Relaxed structures: Rb2Cu2HfTe4

In Rb2Cu2HfTe4, one Te atom in 16 was replaced by Se, Sb or Bi. All runs used one cell of 36 atoms, in which the atoms and the lattice relaxed.

Rb2Cu2HfTe4 (C222), relaxed in HSE06:
{"group": "C222", "cell": {"a": 6.271, "b": 14.975, "c": 6.269}, "sites": [["Cu", "2a", 0, 0, 0], ["Cu", "2c", 0, 0.5, 0.5], ["Hf", "2b", 0, 0.5, 0], ["Rb", "4k", 0.25, 0.25, 0.248], ["Te", "8l", 0.2465, 0.1013, 0.7464]]}

Se substituting for Te in Rb2Cu2HfTe4 (C222), 1 in 16, relaxed in HSE06:
36
Lattice="3.1106 -7.4646 -6.2484 -3.1214 -7.4663 6.2451 -12.5065 -0.009 -0.0213" pbc="T T T"
Hf -6.28 -7.47 -6.251
Cu -3.151 -7.47 -6.247
Te -7.876 -8.968 -4.658
Te -1.604 -8.982 -4.668
Te -4.7 -5.947 -4.659
Te 1.568 -5.939 -4.675
Cu -0.009 -7.465 -3.133
Cu -6.321 -7.434 -3.106
Rb -7.826 -11.202 -1.56
Rb -1.576 -11.187 -1.562
Te -10.902 -8.973 -1.622
Te -4.684 -8.973 -1.612
Te -1.588 -5.946 -1.592
Rb -10.894 -3.796 -1.571
Rb -4.72 -3.757 -1.561
Se -7.753 -6.06 -1.504
Cu -9.352 -7.435 -0.069
Hf -12.498 -7.47 -0.029
Cu -3.135 -7.468 -0.012
Hf -6.283 -7.448 -0.036
Rb -4.703 -11.176 1.535
Rb -7.821 -3.766 1.515
Rb -1.565 -3.733 1.536
Rb -10.953 -11.243 1.571
Te -7.859 -8.976 1.563
Te -1.581 -8.978 1.581
Te -10.905 -5.949 1.556
Te -4.681 -5.94 1.564
Cu -12.495 -7.477 3.102
Cu -6.261 -7.47 3.105
Te -4.664 -8.983 4.645
Te -14.085 -5.955 4.637
Te -10.922 -9 4.657
Te -7.85 -5.952 4.652
Hf -6.252 -7.465 6.234
Cu -3.128 -7.465 6.234

Se substituting for Te in Rb2Cu2HfTe4 (C222), 1 in 16, relaxed in PBEsol:
36
Lattice="3.0301 -7.3055 -6.0965 -3.0461 -7.3038 6.0865 -12.1933 -0.0134 -0.0205" pbc="T T T"
Hf -6.124 -7.31 -6.1
Cu -3.074 -7.31 -6.096
Te -7.716 -8.794 -4.506
Te -1.607 -8.81 -4.518
Te -4.543 -5.805 -4.508
Te 1.563 -5.804 -4.521
Cu -0.014 -7.312 -3.058
Cu -6.169 -7.266 -3.031
Te -10.593 -8.801 -1.619
Te -4.537 -8.793 -1.617
Te -1.592 -5.806 -1.596
Rb -7.635 -10.966 -1.509
Rb -1.539 -10.945 -1.508
Se -7.608 -5.909 -1.514
Rb -10.604 -3.728 -1.515
Rb -4.603 -3.676 -1.509
Cu -9.122 -7.268 -0.072
Hf -12.189 -7.314 -0.03
Hf -6.131 -7.284 -0.039
Cu -3.06 -7.312 -0.016
Rb -10.683 -11.019 1.53
Rb -4.591 -10.94 1.472
Rb -7.625 -3.685 1.454
Rb -1.526 -3.652 1.479
Te -7.706 -8.796 1.555
Te -1.585 -8.802 1.58
Te -10.6 -5.808 1.555
Te -4.526 -5.803 1.564
Cu -12.189 -7.316 3.021
Cu -6.106 -7.315 3.024
Te -10.61 -8.815 4.495
Te -4.509 -8.811 4.486
Te -13.776 -5.812 4.479
Te -7.69 -5.809 4.492
Hf -6.097 -7.308 6.075
Cu -3.052 -7.305 6.075

Se substituting for Te in Rb2Cu2HfTe4 (C222), 1 in 16, relaxed in r2SCAN:
36
Lattice="3.0792 -7.4532 -6.1892 -3.0932 -7.4518 6.1805 -12.3795 -0.0118 -0.0173" pbc="T T T"
Hf -6.214 -7.458 -6.191
Cu -3.117 -7.459 -6.187
Te -7.811 -8.954 -4.594
Te -1.606 -8.969 -4.606
Te -4.632 -5.939 -4.596
Te 1.573 -5.937 -4.608
Cu -0.011 -7.456 -3.103
Cu -6.257 -7.419 -3.079
Te -10.774 -8.959 -1.62
Te -4.624 -8.955 -1.615
Te -1.593 -5.939 -1.598
Rb -7.75 -11.185 -1.544
Rb -1.561 -11.167 -1.545
Se -7.702 -6.048 -1.516
Rb -10.769 -3.8 -1.549
Rb -4.675 -3.751 -1.545
Cu -9.263 -7.42 -0.067
Hf -12.374 -7.46 -0.027
Cu -3.106 -7.456 -0.015
Hf -6.226 -7.43 -0.04
Rb -4.659 -11.16 1.513
Rb -7.742 -3.76 1.494
Rb -1.55 -3.726 1.517
Rb -10.845 -11.238 1.57
Te -7.799 -8.957 1.561
Te -1.587 -8.962 1.582
Te -10.781 -5.941 1.56
Te -4.619 -5.934 1.565
Cu -12.374 -7.465 3.071
Cu -6.199 -7.458 3.073
Te -10.794 -8.98 4.591
Te -4.6 -8.968 4.579
Te -13.965 -5.946 4.572
Te -7.788 -5.943 4.587
Hf -6.189 -7.453 6.171
Cu -3.098 -7.451 6.169

Sb substituting for Te in Rb2Cu2HfTe4 (C222), 1 in 16, spin-polarized, relaxed in HSE06:
36
Lattice="3.1589 -7.4682 -6.2713 -3.1474 -7.4805 6.2916 -12.5503 0.0097 0.0312" pbc="T T T"
Hf -6.241 -7.456 -6.239
Te -1.549 -8.998 -4.67
Te -4.618 -5.958 -4.675
Te 1.593 -5.932 -4.689
Te -7.844 -8.891 -4.587
Cu 0.02 -7.454 -3.127
Cu -6.202 -7.375 -3.061
Sb -7.959 -6.024 -1.664
Rb -1.553 -11.224 -1.555
Te -4.648 -9.027 -1.576
Te -1.587 -5.954 -1.577
Rb -4.686 -3.744 -1.568
Rb -7.831 -11.213 -1.509
Te -10.9 -8.901 -1.536
Rb -10.985 -3.732 -1.521
Hf -6.304 -7.552 -0.01
Cu -3.142 -7.473 0.004
Cu -6.265 -0.031 0.008
Cu -12.536 -14.913 0.062
Hf -12.549 -7.449 0.055
Cu -9.359 -7.375 0.09
Te -4.748 -5.952 1.544
Rb -10.98 -11.206 1.601
Rb -4.688 -11.208 1.577
Te -7.871 -9.031 1.641
Te -1.591 -8.987 1.596
Rb -7.873 -3.749 1.603
Rb -1.574 -3.728 1.569
Te -10.976 -5.944 1.673
Cu -6.282 -7.484 3.147
Cu -12.558 -7.489 3.193
Te -10.988 -9.031 4.744
Te -4.669 -8.978 4.7
Te -14.137 -5.951 4.731
Te -7.885 -5.99 4.697
Hf -6.283 -7.486 6.289

Sb substituting for Te in Rb2Cu2HfTe4 (C222), 1 in 16, spin-polarized, relaxed in PBEsol:
36
Lattice="3.0834 -7.2902 -6.1215 -3.0692 -7.3005 6.1408 -12.2486 0.0119 0.0283" pbc="T T T"
Te -1.555 -8.799 -4.52
Te -4.473 -5.802 -4.528
Te 1.592 -5.775 -4.538
Te -7.693 -8.693 -4.446
Cu 0.017 -7.279 -3.055
Cu -6.067 -7.203 -2.991
Te -4.496 -8.815 -1.581
Sb -7.788 -5.841 -1.646
Te -1.585 -5.796 -1.58
Rb -1.515 -10.956 -1.503
Rb -7.638 -10.931 -1.461
Te -10.6 -8.701 -1.544
Rb -4.584 -3.663 -1.508
Rb -10.72 -3.643 -1.469
Hf -9.161 -14.579 0.04
Hf -6.145 -7.354 -0.006
Cu -3.061 -7.295 0.008
Hf -0.002 -7.284 0.022
Cu -6.118 -0.028 0.004
Cu -12.234 -14.557 0.055
Cu -9.133 -7.203 0.075
Rb -10.711 -10.94 1.543
Rb -4.579 -10.933 1.523
Rb -7.671 -3.666 1.537
Rb -1.535 -3.637 1.517
Te -7.718 -8.819 1.642
Te -1.591 -8.793 1.598
Te -4.572 -5.801 1.566
Te -10.673 -5.791 1.668
Cu -12.256 -7.31 3.114
Cu -6.124 -7.301 3.076
Te -4.519 -8.781 4.549
Te -7.732 -5.825 4.547
Te -10.679 -8.829 4.581
Te -13.836 -5.79 4.572
Hf -6.132 -7.306 6.138

Sb substituting for Te in Rb2Cu2HfTe4 (C222), 1 in 16, spin-polarized, relaxed in r2SCAN:
36
Lattice="3.1293 -7.4551 -6.2107 -3.1133 -7.4663 6.2318 -12.4299 0.0135 0.0277" pbc="T T T"
Te -1.557 -8.977 -4.608
Te -4.562 -5.951 -4.612
Te 1.596 -5.926 -4.626
Te -7.783 -8.878 -4.537
Cu 0.019 -7.444 -3.098
Cu -6.164 -7.36 -3.023
Sb -7.883 -5.993 -1.65
Te -4.583 -9.004 -1.58
Te -1.588 -5.946 -1.581
Rb -7.75 -11.185 -1.496
Rb -1.536 -11.203 -1.538
Te -10.781 -8.884 -1.543
Rb -10.88 -3.718 -1.507
Rb -4.649 -3.742 -1.545
Hf -9.295 -14.906 0.042
Hf -6.237 -7.529 -0.007
Cu -3.106 -7.462 0.006
Hf 0 -7.447 0.023
Cu -6.208 -0.024 0.006
Cu -12.412 -14.887 0.058
Cu -9.255 -7.359 0.067
Rb -10.87 -11.182 1.578
Rb -4.644 -11.186 1.561
Te -7.81 -9.006 1.645
Te -1.592 -8.97 1.602
Te -4.667 -5.951 1.561
Rb -7.787 -3.743 1.574
Rb -1.558 -3.721 1.554
Te -10.848 -5.937 1.666
Cu -6.217 -7.47 3.122
Cu -12.435 -7.468 3.158
Te -4.605 -8.963 4.639
Te -7.822 -5.976 4.635
Te -10.856 -9.001 4.67
Te -14.02 -5.938 4.662
Hf -6.221 -7.472 6.229

Bi substituting for Te in Rb2Cu2HfTe4 (C222), 1 in 16, spin-polarized, relaxed in HSE06:
36
Lattice="3.1701 -7.4712 -6.2738 -3.1481 -7.4885 6.3053 -12.5648 0.0185 0.0359" pbc="T T T"
Hf -6.238 -7.458 -6.24
Te -1.542 -8.998 -4.671
Te -4.61 -5.96 -4.68
Te 1.603 -5.932 -4.688
Te -7.84 -8.896 -4.588
Cu 0.024 -7.453 -3.125
Cu -6.156 -7.414 -3.071
Bi -8.008 -5.98 -1.703
Te -4.643 -9.038 -1.554
Te -1.584 -5.956 -1.57
Rb -4.671 -3.739 -1.564
Rb -7.829 -11.217 -1.502
Rb -1.545 -11.234 -1.549
Te -10.916 -8.901 -1.527
Rb -11.038 -3.682 -1.511
Hf -6.307 -7.548 -0.005
Cu -3.139 -7.474 0.016
Hf 0.003 -7.463 0.031
Cu -6.271 -0.031 0.005
Cu -12.538 -14.915 0.082
Cu -9.38 -7.415 0.145
Rb -10.977 -11.168 1.574
Rb -4.686 -11.22 1.588
Te -1.589 -8.993 1.601
Te -4.747 -5.955 1.555
Rb -7.88 -3.738 1.629
Rb -1.576 -3.732 1.582
Te -7.858 -9.041 1.653
Te -10.989 -5.946 1.691
Cu -12.57 -7.492 3.209
Cu -6.28 -7.485 3.16
Te -4.673 -8.981 4.716
Te -7.888 -5.997 4.71
Te -10.999 -9.042 4.758
Te -14.148 -5.955 4.75
Hf -6.286 -7.49 6.307

Bi substituting for Te in Rb2Cu2HfTe4 (C222), 1 in 16, spin-polarized, relaxed in PBEsol:
36
Lattice="3.0943 -7.294 -6.1231 -3.0692 -7.3095 6.1541 -12.2628 0.021 0.0321" pbc="T T T"
Te -1.547 -8.799 -4.517
Te -4.466 -5.805 -4.533
Te 1.601 -5.773 -4.538
Te -7.691 -8.695 -4.444
Cu 0.022 -7.275 -3.053
Cu -6.023 -7.24 -2.999
Bi -7.839 -5.796 -1.69
Te -4.488 -8.827 -1.558
Te -1.582 -5.799 -1.572
Rb -1.506 -10.97 -1.498
Rb -7.637 -10.936 -1.453
Te -10.612 -8.697 -1.537
Rb -4.567 -3.655 -1.503
Rb -10.774 -3.597 -1.458
Hf -6.149 -7.354 -0.002
Cu -3.058 -7.296 0.02
Hf 0.002 -7.289 0.029
Hf -9.182 0.012 0.022
Cu -6.124 -0.031 0.002
Hf -3.067 -0.001 0.001
Cu -12.237 -14.559 0.075
Cu -9.151 -7.239 0.125
Rb -10.709 -10.902 1.511
Rb -4.574 -10.947 1.535
Rb -1.536 -3.642 1.529
Te -1.588 -8.801 1.602
Te -4.573 -5.804 1.574
Rb -7.679 -3.654 1.566
Te -7.704 -8.831 1.656
Te -10.684 -5.796 1.686
Cu -12.265 -7.318 3.129
Cu -6.123 -7.301 3.088
Te -10.69 -8.846 4.596
Te -4.523 -8.783 4.564
Te -13.846 -5.798 4.588
Te -7.737 -5.834 4.56

Bi substituting for Te in Rb2Cu2HfTe4 (C222), 1 in 16, spin-polarized, relaxed in r2SCAN:
36
Lattice="3.1394 -7.4606 -6.2114 -3.1131 -7.4764 6.2432 -12.4405 0.0223 0.0323" pbc="T T T"
Te -1.549 -8.981 -4.605
Te -4.553 -5.954 -4.615
Te 1.606 -5.927 -4.624
Te -7.778 -8.884 -4.534
Cu 0.024 -7.444 -3.095
Cu -6.114 -7.399 -3.03
Bi -7.93 -5.948 -1.691
Te -4.574 -9.018 -1.559
Te -1.584 -5.95 -1.573
Rb -7.747 -11.194 -1.488
Rb -1.526 -11.219 -1.533
Te -10.79 -8.885 -1.534
Rb -10.929 -3.673 -1.496
Rb -4.631 -3.735 -1.541
Hf -6.241 -7.534 -0.005
Cu -3.102 -7.465 0.017
Hf 0.003 -7.454 0.03
Hf -9.316 0.017 0.025
Cu -6.211 -0.024 0.005
Hf -3.11 -0.002 0.001
Cu -12.411 -14.893 0.077
Cu -9.271 -7.398 0.122
Rb -10.867 -11.148 1.549
Rb -4.638 -11.202 1.572
Te -1.59 -8.979 1.606
Te -4.671 -5.956 1.565
Rb -7.793 -3.732 1.601
Rb -1.558 -3.727 1.566
Te -7.797 -9.021 1.658
Te -10.856 -5.941 1.684
Cu -6.214 -7.473 3.133
Cu -12.442 -7.475 3.173
Te -7.824 -5.985 4.647
Te -10.864 -9.016 4.684
Te -4.608 -8.967 4.652
Te -14.027 -5.944 4.679
